Relaxed structures from a DFT study of these cases:
- TaCl5 adsorbed on a full inhibitor layer of (dimethylamino)trimethylsilane (bound by SiMe3(NMe2) → SiC5H14N* + ½ H2; 2.0 per nm²) on bare W(110)
- the reaction TaCl5 → TaCl4* + Cl* at a full inhibitor layer of (dimethylamino)trimethylsilane (bound by SiMe3(NMe2) → SiC5H14N* + ½ H2; 2.0 per nm²) on bare W(110)
- the reaction TaCl5 → TaCl5* (between the inhibitors) at a full inhibitor layer of (dimethylamino)trimethylsilane (bound by SiMe3(NMe2) → SiC5H14N* + ½ H2; 2.0 per nm²) on bare W(110)
- the reaction [C5H14NSi]* + TaCl5 → Cl* + [C5H14NSi]TaCl4* at a full inhibitor layer of (dimethylamino)trimethylsilane (bound by SiMe3(NMe2) → SiC5H14N* + ½ H2; 2.0 per nm²) on bare W(110)
- TaCl5 adsorbed on a full inhibitor layer of (dimethylamino)trimethylsilane (bound by SiMe3(NMe2) → SiC5H14N* + ½ H2; 2.0 per nm²), less one molecule per cell, on bare W(110)
- the reaction TaCl5 → TaCl4* + Cl* at a full inhibitor layer of (dimethylamino)trimethylsilane (bound by SiMe3(NMe2) → SiC5H14N* + ½ H2; 2.0 per nm²), less one molecule per cell, on bare W(110)

They can include metastable forms and reference structures, such as a clean host or a free molecule. Learned potentials proposed many of the starting structures, and made any amorphous part.

A slab (C15Cl5H42N3Si3TaW84), relaxed in r2SCAN+rVV10 with the first 42 atoms held:
153
Lattice="12.9382 0 0 -5.9863 11.47 0 0 0 27.5" pbc="T T F"
W 3.862 0.273 6
W 11.586 0.819 6
W 6.373 1.365 6
W 1.159 1.912 6
W 8.883 2.458 6
W 3.669 3.004 6
W -1.545 3.55 6
W 6.179 4.096 6
W 0.965 4.643 6
W 8.69 5.189 6
W 3.476 5.735 6
W -1.738 6.281 6
W 5.986 6.827 6
W 0.772 7.374 6
W 8.497 7.92 6
W 3.283 8.466 6
W -1.931 9.012 6
W 5.793 9.558 6
W 0.579 10.104 6
W -4.635 10.651 6
W 3.09 11.197 6
W 0 0 8.235
W 7.724 0.546 8.235
W 2.51 1.092 8.235
W 10.235 1.639 8.235
W 5.021 2.185 8.235
W -0.193 2.731 8.235
W 7.531 3.277 8.235
W 2.317 3.823 8.235
W 10.042 4.37 8.235
W 4.828 4.916 8.235
W -0.386 5.462 8.235
W 7.338 6.008 8.235
W 2.124 6.554 8.235
W -3.09 7.101 8.235
W 4.635 7.647 8.235
W -0.579 8.193 8.235
W 7.145 8.739 8.235
W 1.931 9.285 8.235
W -3.283 9.832 8.235
W 4.441 10.378 8.235
W -0.772 10.924 8.235
W 5.803 9.551 10.438
W 3.871 0.269 10.466
W 11.595 0.83 10.474
W 6.375 1.383 10.459
W 1.164 1.917 10.481
W 8.891 2.467 10.486
W 3.663 2.994 10.482
W -1.538 3.569 10.471
W 6.177 4.108 10.477
W 0.955 4.631 10.495
W 8.684 5.184 10.483
W 3.46 5.72 10.478
W -1.752 6.267 10.478
W 5.972 6.824 10.462
W 0.773 7.377 10.487
W 8.486 7.902 10.472
W 3.275 8.471 10.475
W -1.935 9.008 10.459
W 0.592 10.112 10.482
W -4.626 10.662 10.47
W 3.08 11.193 10.474
W 10.301 1.668 12.608
W 5.087 2.17 12.616
W 4.774 4.896 12.629
W 2.118 6.561 12.619
W -3.142 7.091 12.628
W 4.578 7.675 12.589
W -0.599 8.215 12.596
W 7.111 8.761 12.59
W -3.282 9.79 12.605
W 4.422 10.352 12.605
W -0.711 10.92 12.577
W -5.964 11.467 12.619
W 7.79 0.536 12.67
W 2.572 1.033 12.701
W -0.159 2.708 12.715
W 7.563 3.26 12.663
W 2.296 3.817 12.689
W 9.99 4.392 12.741
W -0.437 5.481 12.712
W 7.27 6.062 12.704
W 1.873 9.256 12.817
C 9.484 0.307 14.283
H 4.298 10.919 14.456
C 1.031 3.019 14.648
H 10.085 1.181 14.689
H 7.872 3.322 14.714
C 8.861 3.9 14.666
H 1.959 3.651 14.799
H 6.598 11.081 14.836
H 4.868 5.605 14.879
N 2.748 0.738 15.03
H 4.813 1.135 14.997
N 6.936 6.074 15.043
H -3.995 10.228 15.043
H -2.217 10.353 15.016
H 0.275 3.661 15.118
H -3.076 7.398 15.082
H 9.505 3.205 15.217
Cl -0.146 5.974 15.187
H 5.724 7.796 15.2
H 7.467 8.128 15.188
N 1.792 9.567 15.217
H 5.929 4.21 15.273
H -0.142 10.409 15.298
H -0.111 8.636 15.398
C -3.134 10.792 15.429
H 3.812 2.527 15.469
C 5.764 5.271 15.451
H 2.038 7.489 15.46
C 3.927 1.447 15.574
C 6.697 7.441 15.556
H 3.532 8.411 15.59
C 12.802 0.255 15.712
H 6.67 1.37 15.692
Si 1.25 1.499 15.683
Si 8.455 5.364 15.748
C 0.393 9.554 15.711
Si 2.526 11.154 15.747
C 2.475 8.407 15.849
H 11.881 0.796 15.937
C -3.307 6.787 15.971
H -2.359 6.413 16.346
C 7.321 0.932 16.445
H 5.519 5.433 16.508
H -3.102 10.674 16.521
H 6.997 11.024 16.535
H 4.09 1.197 16.629
H -3.709 7.467 16.729
H 6.694 7.459 16.655
H 0.366 9.602 16.807
H 7.944 1.735 16.854
H 2.357 8.42 16.939
H 4.528 10.129 16.886
Cl 2.555 5.191 16.976
Cl -1.422 3.687 17.161
C 3.707 10.794 17.158
H 6.725 0.532 17.268
H 10.127 0.269 17.498
C 1.582 1.749 17.514
H 7.328 3.961 17.501
C 8.033 4.795 17.488
Ta 0.291 5.244 17.451
H 2.297 2.534 17.756
H 1.965 0.812 17.931
H 0.657 1.967 18.05
H 8.944 4.466 17.993
H 3.184 10.356 18.012
H 7.607 5.602 18.091
Cl -0.428 7.265 18.236
Cl 0.663 4.438 19.6

A slab (C15Cl5H42N3Si3TaW84), relaxed in r2SCAN+rVV10 with the first 42 atoms held:
153
Lattice="12.9382 0 0 -5.9863 11.47 0 0 0 27.5" pbc="T T F"
W 3.862 0.273 6
W 11.586 0.819 6
W 6.373 1.365 6
W 1.159 1.912 6
W 8.883 2.458 6
W 3.669 3.004 6
W -1.545 3.55 6
W 6.179 4.096 6
W 0.965 4.643 6
W 8.69 5.189 6
W 3.476 5.735 6
W -1.738 6.281 6
W 5.986 6.827 6
W 0.772 7.374 6
W 8.497 7.92 6
W 3.283 8.466 6
W -1.931 9.012 6
W 5.793 9.558 6
W 0.579 10.104 6
W -4.635 10.651 6
W 3.09 11.197 6
W 0 0 8.235
W 7.724 0.546 8.235
W 2.51 1.092 8.235
W 10.235 1.639 8.235
W 5.021 2.185 8.235
W -0.193 2.731 8.235
W 7.531 3.277 8.235
W 2.317 3.823 8.235
W 10.042 4.37 8.235
W 4.828 4.916 8.235
W -0.386 5.462 8.235
W 7.338 6.008 8.235
W 2.124 6.554 8.235
W -3.09 7.101 8.235
W 4.635 7.647 8.235
W -0.579 8.193 8.235
W 7.145 8.739 8.235
W 1.931 9.285 8.235
W -3.283 9.832 8.235
W 4.441 10.378 8.235
W -0.772 10.924 8.235
W 5.802 9.547 10.437
W 3.864 0.273 10.482
W 11.591 0.82 10.47
W 6.37 1.383 10.46
W 1.166 1.913 10.477
W 8.89 2.462 10.483
W 3.655 2.984 10.495
W -1.537 3.568 10.464
W 6.181 4.108 10.476
W 0.959 4.636 10.481
W 8.689 5.183 10.487
W 3.466 5.725 10.468
W -1.748 6.267 10.48
W 5.978 6.823 10.46
W 0.771 7.378 10.49
W 8.489 7.901 10.475
W 3.277 8.47 10.474
W -1.938 9.01 10.463
W 0.588 10.112 10.484
W -4.623 10.669 10.485
W 3.075 11.19 10.472
W 10.293 1.651 12.607
W 5.094 2.176 12.619
W -0.192 2.694 12.641
W 4.794 4.899 12.622
W 2.13 6.551 12.614
W -3.128 7.077 12.642
W 4.583 7.666 12.59
W -0.593 8.216 12.595
W 7.11 8.755 12.589
W -3.287 9.796 12.602
W 4.424 10.342 12.608
W -0.732 10.931 12.58
W 6.956 11.441 12.619
W 7.786 0.527 12.671
W 7.569 3.257 12.667
W 2.343 3.816 12.657
W 9.996 4.38 12.729
W -0.413 5.459 12.713
W 7.275 6.054 12.709
W 2.534 1.068 12.834
W 1.872 9.252 12.819
C 9.49 0.288 14.286
C 1.346 2.711 14.459
H 4.32 10.91 14.455
H 0.253 3.021 14.62
H 10.081 1.16 14.705
H 7.892 3.343 14.724
C 8.897 3.885 14.662
H 1.885 3.62 14.843
H -3.206 7.515 14.88
H 4.934 5.601 14.993
H -2.295 9.947 15.001
H 6.682 11.033 14.956
N 2.853 0.414 15.118
H 4.943 0.62 15.075
N 7.002 6.077 15.063
H -4.079 10.001 15.078
H 9.529 3.181 15.217
Cl 0.018 5.721 15.18
H 7.528 8.134 15.174
N 1.837 9.502 15.215
H 6.003 4.214 15.34
H 5.791 7.796 15.251
H -0.14 10.236 15.34
H 2.153 7.429 15.442
H -0.004 8.471 15.421
H 4.088 2.089 15.535
C 5.848 5.275 15.528
H 3.622 8.398 15.538
C -3.157 10.457 15.458
C 6.776 7.447 15.575
C 4.094 1.001 15.652
Si 1.447 1.331 15.714
H 6.712 1.364 15.683
Si 8.556 5.39 15.703
C 0.452 9.414 15.736
Si 2.535 11.11 15.741
C -0.055 0.238 15.805
C -3.196 6.827 15.752
C 2.573 8.36 15.824
H -2.174 6.487 15.884
H 12.002 0.863 15.956
C 7.324 0.882 16.443
H -3.104 10.292 16.544
H 5.662 5.437 16.597
H -3.445 7.464 16.609
H 4.227 0.75 16.712
H 6.814 7.473 16.674
H 6.996 11.06 16.684
H 0.444 9.447 16.833
H 7.952 1.654 16.902
H 2.48 8.366 16.916
H 4.549 10.109 16.882
Cl -1.279 3.498 17.074
Cl 2.571 5.171 17.146
H 6.69 0.469 17.23
C 3.725 10.772 17.151
H 10.142 0.254 17.475
C 1.82 1.748 17.498
C 8.258 4.903 17.492
Ta 0.282 5.184 17.486
H 7.583 4.048 17.585
H 2.608 2.482 17.653
H 2.129 0.818 17.991
H 0.93 2.09 18.025
H 9.207 4.624 17.955
H 3.211 10.342 18.015
H 7.841 5.725 18.081
Cl -0.594 7.173 18.187
Cl 0.531 4.405 19.666

A slab (C15Cl5H42N3Si3TaW84, net moment 1 μB), relaxed in r2SCAN+rVV10 with the first 42 atoms held:
153
Lattice="12.9382 0 0 -5.9863 11.47 0 0 0 27.5" pbc="T T F"
W 3.862 0.273 6
W 11.586 0.819 6
W 6.373 1.365 6
W 1.159 1.912 6
W 8.883 2.458 6
W 3.669 3.004 6
W -1.545 3.55 6
W 6.179 4.096 6
W 0.965 4.643 6
W 8.69 5.189 6
W 3.476 5.735 6
W -1.738 6.281 6
W 5.986 6.827 6
W 0.772 7.374 6
W 8.497 7.92 6
W 3.283 8.466 6
W -1.931 9.012 6
W 5.793 9.558 6
W 0.579 10.104 6
W -4.635 10.651 6
W 3.09 11.197 6
W 0 0 8.235
W 7.724 0.546 8.235
W 2.51 1.092 8.235
W 10.235 1.639 8.235
W 5.021 2.185 8.235
W -0.193 2.731 8.235
W 7.531 3.277 8.235
W 2.317 3.823 8.235
W 10.042 4.37 8.235
W 4.828 4.916 8.235
W -0.386 5.462 8.235
W 7.338 6.008 8.235
W 2.124 6.554 8.235
W -3.09 7.101 8.235
W 4.635 7.647 8.235
W -0.579 8.193 8.235
W 7.145 8.739 8.235
W 1.931 9.285 8.235
W -3.283 9.832 8.235
W 4.441 10.378 8.235
W -0.772 10.924 8.235
W 5.803 9.551 10.438
W 3.873 0.268 10.465
W 11.595 0.83 10.473
W 6.375 1.382 10.458
W 1.165 1.917 10.479
W 8.89 2.467 10.485
W 3.665 2.992 10.48
W -1.538 3.567 10.467
W 6.177 4.109 10.477
W 0.954 4.631 10.491
W 8.684 5.185 10.482
W 3.458 5.721 10.478
W -1.751 6.265 10.479
W 5.971 6.824 10.462
W 0.772 7.377 10.49
W 8.485 7.902 10.471
W 3.274 8.471 10.476
W -1.935 9.006 10.463
W 0.592 10.111 10.484
W -4.625 10.662 10.471
W 3.08 11.193 10.474
W 0.024 0.003 12.619
W 10.302 1.671 12.605
W 5.087 2.169 12.616
W 4.775 4.896 12.633
W 2.118 6.565 12.624
W -3.144 7.093 12.63
W 4.574 7.677 12.591
W -0.598 8.214 12.604
W 7.109 8.763 12.59
W -3.284 9.793 12.607
W 4.421 10.356 12.606
W -0.711 10.917 12.58
W 7.791 0.541 12.668
W 2.572 1.033 12.7
W -0.153 2.71 12.711
W 7.562 3.263 12.663
W 2.302 3.818 12.679
W 9.991 4.395 12.735
W -0.437 5.471 12.7
W 7.266 6.063 12.701
W 1.874 9.262 12.82
C 9.487 0.321 14.28
H 4.288 10.925 14.459
C 1.018 3.058 14.639
H 10.095 1.193 14.68
H 7.879 3.335 14.717
C 8.866 3.911 14.662
H 1.981 3.645 14.775
H 6.585 11.096 14.826
H 4.872 5.6 14.882
N 2.732 0.764 15.026
H 4.8 1.151 15.003
N 6.939 6.081 15.032
H -3.103 7.443 15.008
H -4.011 10.253 15.037
H -2.233 10.378 15.04
H 0.312 3.736 15.132
H 9.514 3.221 15.214
Cl -0.094 6.098 15.169
H 5.714 7.794 15.196
H 7.456 8.14 15.166
N 1.794 9.608 15.227
H 5.944 4.211 15.278
H -0.138 10.456 15.302
C 5.774 5.273 15.45
H -0.112 8.682 15.424
C -3.157 10.818 15.434
H 3.804 2.548 15.47
C 6.693 7.448 15.542
H 2.061 7.533 15.488
C 3.913 1.467 15.574
H 3.544 8.475 15.619
C 12.792 0.273 15.7
H 6.665 1.411 15.672
Si 1.229 1.53 15.67
Si 8.472 5.389 15.731
C 0.394 9.601 15.723
Si 2.523 11.196 15.752
H 11.869 0.805 15.936
C -3.296 6.822 15.903
C 2.485 8.458 15.872
H -2.329 6.467 16.244
C 7.317 0.984 16.431
H 5.534 5.439 16.507
H -3.145 10.708 16.527
H 7.001 11.043 16.52
H 4.07 1.216 16.63
H 6.702 7.47 16.641
H -3.68 7.503 16.67
H 7.939 1.793 16.829
H 0.368 9.658 16.819
H 4.519 10.191 16.922
Cl 2.592 5.248 17.018
H 2.359 8.476 16.96
Cl -1.423 3.77 17.154
C 3.694 10.858 17.176
H 6.722 0.594 17.259
H 10.109 0.338 17.507
C 1.553 1.798 17.499
H 7.37 4.009 17.516
C 8.064 4.851 17.484
Ta 0.33 5.269 17.508
H 2.271 2.583 17.731
H 1.929 0.867 17.938
H 0.627 2.031 18.027
H 8.98 4.546 17.995
H 3.165 10.43 18.032
H 7.628 5.666 18.069
Cl -0.481 7.298 18.227
Cl 0.675 4.507 19.679

A slab (C15Cl5H42N3Si3TaW84), relaxed in r2SCAN+rVV10 with the first 42 atoms held:
153
Lattice="12.9382 0 0 -5.9863 11.47 0 0 0 27.5" pbc="T T F"
W 3.862 0.273 6
W 11.586 0.819 6
W 6.373 1.365 6
W 1.159 1.912 6
W 8.883 2.458 6
W 3.669 3.004 6
W -1.545 3.55 6
W 6.179 4.096 6
W 0.965 4.643 6
W 8.69 5.189 6
W 3.476 5.735 6
W -1.738 6.281 6
W 5.986 6.827 6
W 0.772 7.374 6
W 8.497 7.92 6
W 3.283 8.466 6
W -1.931 9.012 6
W 5.793 9.558 6
W 0.579 10.104 6
W -4.635 10.651 6
W 3.09 11.197 6
W 0 0 8.235
W 7.724 0.546 8.235
W 2.51 1.092 8.235
W 10.235 1.639 8.235
W 5.021 2.185 8.235
W -0.193 2.731 8.235
W 7.531 3.277 8.235
W 2.317 3.823 8.235
W 10.042 4.37 8.235
W 4.828 4.916 8.235
W -0.386 5.462 8.235
W 7.338 6.008 8.235
W 2.124 6.554 8.235
W -3.09 7.101 8.235
W 4.635 7.647 8.235
W -0.579 8.193 8.235
W 7.145 8.739 8.235
W 1.931 9.285 8.235
W -3.283 9.832 8.235
W 4.441 10.378 8.235
W -0.772 10.924 8.235
W -1.539 3.557 10.441
W -1.956 9.029 10.43
W 3.863 0.284 10.479
W 11.585 0.808 10.469
W 6.37 1.369 10.465
W 1.166 1.912 10.472
W 8.879 2.448 10.479
W 3.663 2.983 10.481
W 6.197 4.116 10.488
W 0.971 4.651 10.479
W 8.691 5.19 10.485
W 3.484 5.722 10.456
W -1.741 6.285 10.471
W 5.991 6.827 10.477
W 0.78 7.369 10.471
W 8.479 7.896 10.477
W 3.271 8.454 10.503
W 5.791 9.547 10.456
W 0.583 10.111 10.493
W -4.632 10.674 10.491
W 3.073 11.187 10.506
W 10.287 1.671 12.616
W 5.084 2.187 12.63
W -0.208 2.676 12.601
W 7.53 3.257 12.648
W 2.335 3.806 12.617
W 10.031 4.404 12.633
W 4.826 4.899 12.583
W -3.113 7.096 12.626
W 4.637 7.648 12.598
W -0.628 8.238 12.628
W 7.137 8.774 12.602
W -3.274 9.859 12.566
W -0.728 10.964 12.584
W 6.941 11.443 12.624
W 7.805 0.56 12.747
W -0.39 5.486 12.689
W 2.144 6.501 12.746
W 4.41 10.346 12.656
W 2.546 1.075 12.843
W 1.849 9.194 12.819
W 7.333 6.035 12.868
C 9.495 0.418 14.416
C 1.285 2.743 14.366
C 8.399 4.397 14.398
H 10.375 1.157 14.531
H 0.174 2.929 14.567
H 9.513 4.272 14.617
H 4.061 10.877 14.558
H 7.989 3.355 14.652
H 1.729 3.726 14.699
Cl -2.071 8.058 14.74
H 5.117 1.587 14.914
Ta 0.457 7.345 14.909
H 6.919 8.864 14.905
H 4.966 7.547 14.962
N 3.144 0.909 15.23
Cl -0.705 5.191 15.181
H 5.051 5.78 15.225
N 6.92 6.765 15.181
H 7.133 11.087 15.212
H 3.933 2.879 15.294
Cl 2.491 6.126 15.305
Cl 1.814 9.331 15.28
H -1.541 10.72 15.321
H 8.485 8.171 15.443
C 4.229 1.856 15.521
C 5.49 6.736 15.5
C 7.41 8.099 15.545
H -3.258 10.347 15.554
Si 1.608 1.598 15.791
C -2.475 11.07 15.776
H 6.876 1.684 15.913
Si 7.817 5.382 15.879
H 5.082 10.012 15.966
C 0.353 0.265 16.082
Si 9.039 0.662 16.281
H 5.865 3.88 16.29
H 6.639 0.011 16.436
H 12.332 0.699 16.372
H 9.475 3.134 16.354
H -2.938 6.475 16.515
C 7.225 0.915 16.602
H 4.543 1.786 16.571
H 10.963 2.252 16.625
H 5.313 6.919 16.569
H 7.118 8.358 16.572
C 9.889 2.246 16.828
H 4.096 8.834 16.841
C 6.631 4.365 16.897
C 4.591 9.813 16.92
H -5.31 11.095 16.91
H -2.321 11.12 16.863
C 9.168 5.975 17.006
H 2.537 3.376 17.283
Cl -0.027 7.651 17.301
N 3.639 10.838 17.264
C 1.799 2.577 17.369
H 7.19 3.586 17.418
H 9.583 5.12 17.545
H 7.04 1.269 17.619
H 0.843 3.057 17.603
H 6.133 4.977 17.654
H 5.374 9.731 17.688
H 8.752 6.658 17.753
H 9.76 2.351 17.91
H 2.068 1.947 18.221
H 2.265 9.593 18.302
C 2.908 10.471 18.467
H 2.28 11.29 18.817
H 3.612 10.23 19.272

A slab (C15Cl5H42N3Si3TaW84), relaxed in r2SCAN+rVV10 with the first 42 atoms held:
153
Lattice="12.9382 0 0 -5.9863 11.47 0 0 0 27.5" pbc="T T F"
W 3.862 0.273 6
W 11.586 0.819 6
W 6.373 1.365 6
W 1.159 1.912 6
W 8.883 2.458 6
W 3.669 3.004 6
W -1.545 3.55 6
W 6.179 4.096 6
W 0.965 4.643 6
W 8.69 5.189 6
W 3.476 5.735 6
W -1.738 6.281 6
W 5.986 6.827 6
W 0.772 7.374 6
W 8.497 7.92 6
W 3.283 8.466 6
W -1.931 9.012 6
W 5.793 9.558 6
W 0.579 10.104 6
W -4.635 10.651 6
W 3.09 11.197 6
W 0 0 8.235
W 7.724 0.546 8.235
W 2.51 1.092 8.235
W 10.235 1.639 8.235
W 5.021 2.185 8.235
W -0.193 2.731 8.235
W 7.531 3.277 8.235
W 2.317 3.823 8.235
W 10.042 4.37 8.235
W 4.828 4.916 8.235
W -0.386 5.462 8.235
W 7.338 6.008 8.235
W 2.124 6.554 8.235
W -3.09 7.101 8.235
W 4.635 7.647 8.235
W -0.579 8.193 8.235
W 7.145 8.739 8.235
W 1.931 9.285 8.235
W -3.283 9.832 8.235
W 4.441 10.378 8.235
W -0.772 10.924 8.235
W -1.532 3.561 10.44
W -1.958 9.028 10.447
W 5.793 9.547 10.446
W 3.867 0.261 10.476
W 11.579 0.815 10.465
W 6.367 1.366 10.467
W 1.168 1.912 10.473
W 8.873 2.447 10.479
W 3.67 2.99 10.467
W 6.199 4.111 10.489
W 0.966 4.657 10.488
W 8.693 5.187 10.472
W 3.481 5.722 10.463
W -1.739 6.291 10.479
W 5.992 6.822 10.472
W 0.777 7.366 10.481
W 8.488 7.905 10.484
W 3.279 8.455 10.49
W 0.581 10.108 10.505
W -4.647 10.662 10.463
W 3.073 11.185 10.501
W 10.293 1.655 12.611
W 5.055 2.182 12.634
W -0.201 2.682 12.614
W 7.534 3.244 12.646
W 2.342 3.816 12.627
W 10.048 4.384 12.601
W 4.805 4.88 12.598
W -3.136 7.092 12.63
W 4.64 7.664 12.575
W 7.146 8.762 12.607
W -3.327 9.84 12.636
W -0.733 11.017 12.625
W 6.936 11.423 12.61
W 2.469 1.123 12.688
W 2.154 6.514 12.743
W -0.647 8.199 12.656
W 4.427 10.349 12.661
W 7.79 0.552 12.756
W -0.395 5.511 12.764
W 7.3 6.035 12.811
W 1.875 9.201 12.767
C 1.517 2.484 14.336
C 9.478 0.427 14.413
C 8.59 4.378 14.382
H 10.385 1.134 14.505
H 0.384 2.624 14.546
Cl -1.627 9.74 14.53
H 9.674 4.084 14.592
H 4.008 10.868 14.575
H 8.056 3.426 14.702
H 1.924 3.506 14.65
H 4.798 5.399 14.822
H -2.702 7.071 14.932
Ta 0.506 7.392 14.923
N 6.713 6.254 15.12
Cl -0.578 5.189 15.249
H 5.277 7.802 15.224
Cl 1.715 9.466 15.224
H 5.125 1.988 15.261
Cl 2.571 6.274 15.324
H 6.957 8.357 15.273
H 6.055 4.247 15.352
H 12.771 0.136 15.474
C 5.685 5.262 15.472
H 3.856 3.165 15.621
C 6.277 7.567 15.607
Si 8.296 5.67 15.697
H -4.703 10.635 15.687
C -3.414 7.052 15.778
H -3.89 8.032 15.832
Si 1.755 1.579 16.004
C 4.355 2.273 16.007
C 0.737 0.022 16.087
H 7.19 2.249 16.073
N 3.416 1.206 16.234
H 10.422 2.922 16.163
Si 9.118 0.748 16.313
H 6.665 0.607 16.38
H 5.209 10.319 16.366
H 5.324 5.407 16.5
C 7.406 1.357 16.658
H -2.768 6.94 16.653
H 6.229 7.579 16.706
H 11.392 1.583 16.756
C 10.396 2.032 16.795
H -1.211 11.174 16.834
H 4.886 2.554 16.928
H 4.185 8.959 16.852
Cl -0.329 7.852 17.145
C 4.529 9.962 17.142
H -5.571 11.275 17.11
C 3.864 0.2 17.179
H 0.133 3.086 17.193
C 1.177 2.792 17.31
H 1.772 3.71 17.281
N 3.4 10.845 17.312
H -2.879 10.894 17.298
C 8.12 4.964 17.418
H 7.428 4.125 17.484
H 7.281 1.603 17.716
H 10.222 2.341 17.829
H 9.098 4.625 17.768
H 2.138 9.28 17.961
H 7.784 5.74 18.113
H 5.106 9.86 18.074
H 4.073 0.633 18.169
H 1.293 2.348 18.304
C 2.443 10.294 18.251
H 1.541 10.9 18.308
H 2.88 10.238 19.257

A slab (C15H42N3Si3W84), relaxed in r2SCAN+rVV10 with the first 42 atoms held:
147
Lattice="12.9382 0 0 -5.9863 11.47 0 0 0 25" pbc="T T F"
W 3.862 0.273 6
W 11.586 0.819 6
W 6.373 1.365 6
W 1.159 1.912 6
W 8.883 2.458 6
W 3.669 3.004 6
W -1.545 3.55 6
W 6.179 4.096 6
W 0.965 4.643 6
W 8.69 5.189 6
W 3.476 5.735 6
W -1.738 6.281 6
W 5.986 6.827 6
W 0.772 7.374 6
W 8.497 7.92 6
W 3.283 8.466 6
W -1.931 9.012 6
W 5.793 9.558 6
W 0.579 10.104 6
W -4.635 10.651 6
W 3.09 11.197 6
W 0 0 8.235
W 7.724 0.546 8.235
W 2.51 1.092 8.235
W 10.235 1.639 8.235
W 5.021 2.185 8.235
W -0.193 2.731 8.235
W 7.531 3.277 8.235
W 2.317 3.823 8.235
W 10.042 4.37 8.235
W 4.828 4.916 8.235
W -0.386 5.462 8.235
W 7.338 6.008 8.235
W 2.124 6.554 8.235
W -3.09 7.101 8.235
W 4.635 7.647 8.235
W -0.579 8.193 8.235
W 7.145 8.739 8.235
W 1.931 9.285 8.235
W -3.283 9.832 8.235
W 4.441 10.378 8.235
W -0.772 10.924 8.235
W -1.555 3.555 10.45
W 5.804 9.545 10.438
W 3.872 0.264 10.471
W 11.582 0.819 10.47
W 6.367 1.377 10.472
W 1.171 1.911 10.474
W 8.88 2.457 10.488
W 3.667 2.991 10.478
W 6.185 4.11 10.478
W 0.955 4.637 10.474
W 8.685 5.183 10.49
W 3.472 5.727 10.464
W -1.744 6.268 10.477
W 5.983 6.826 10.468
W 0.779 7.387 10.481
W 8.493 7.904 10.478
W 3.281 8.469 10.475
W -1.934 9.016 10.467
W 0.584 10.109 10.492
W -4.625 10.661 10.473
W 3.068 11.185 10.473
W 10.278 1.633 12.62
W 5.063 2.183 12.628
W -0.207 2.699 12.637
W 4.814 4.907 12.618
W -0.401 5.46 12.621
W 2.115 6.531 12.62
W -3.102 7.089 12.626
W 4.599 7.656 12.597
W -0.605 8.203 12.619
W 7.135 8.756 12.602
W -3.294 9.843 12.629
W 4.437 10.339 12.607
W -0.783 10.941 12.631
W 6.952 11.435 12.612
W 7.765 0.498 12.684
W 2.475 1.116 12.713
W 7.564 3.252 12.669
W 2.344 3.857 12.661
W 10.004 4.382 12.722
W 7.315 6.054 12.748
W 1.878 9.23 12.812
C 9.467 0.23 14.301
C 1.523 2.483 14.326
H 0.391 2.749 14.51
H 4.333 10.887 14.465
H 2.004 3.491 14.635
C 8.956 3.769 14.645
H 7.929 3.268 14.717
H 10.017 1.091 14.772
H 5.113 5.818 15.148
N 7.213 6.084 15.143
H 9.571 3.027 15.171
H -2.713 7.221 15.193
N 1.925 9.29 15.196
H 6.226 7.943 15.33
H 7.993 8.053 15.331
H 6.036 4.322 15.379
H 2.466 7.255 15.38
H 3.835 8.378 15.398
H -0.144 9.745 15.411
H 0.257 8.022 15.462
H -5.278 10.861 15.536
H 4.732 2.241 15.588
C 6.001 5.382 15.633
H -1.81 11.166 15.569
H 6.258 0.637 15.658
Si 8.707 5.242 15.749
C 7.145 7.463 15.684
C 2.812 8.228 15.744
Si 2.48 10.958 15.7
H 12.354 0.552 15.831
C 0.581 9.02 15.775
H -1.898 5.929 16.047
C -2.845 6.473 15.984
Si 1.572 1.681 16.062
C 0.408 0.232 16.167
C 7.095 0.549 16.346
H 7.506 1.555 16.486
C 4.179 2.256 16.545
C -2.333 11.361 16.52
N 3.145 1.242 16.593
H -3.149 10.64 16.592
H 3.743 3.253 16.651
H 5.892 5.498 16.719
H 7.134 7.453 16.783
H 2.787 8.226 16.841
H -0.093 3.324 16.875
H -2.998 7.012 16.925
H 0.617 9.05 16.874
H 4.585 10.214 16.871
H 1.529 3.945 17.143
C 3.677 10.761 17.135
C 0.919 3.04 17.181
H -5.668 11.358 17.202
H 6.741 0.194 17.318
H -1.633 11.173 17.344
H 4.905 2.112 17.354
H 9.966 0.292 17.458
H 7.597 3.826 17.514
C 8.349 4.618 17.491
H 9.274 4.204 17.905
H 3.218 10.268 17.996
H 0.879 2.702 18.22
H 8.025 5.413 18.169
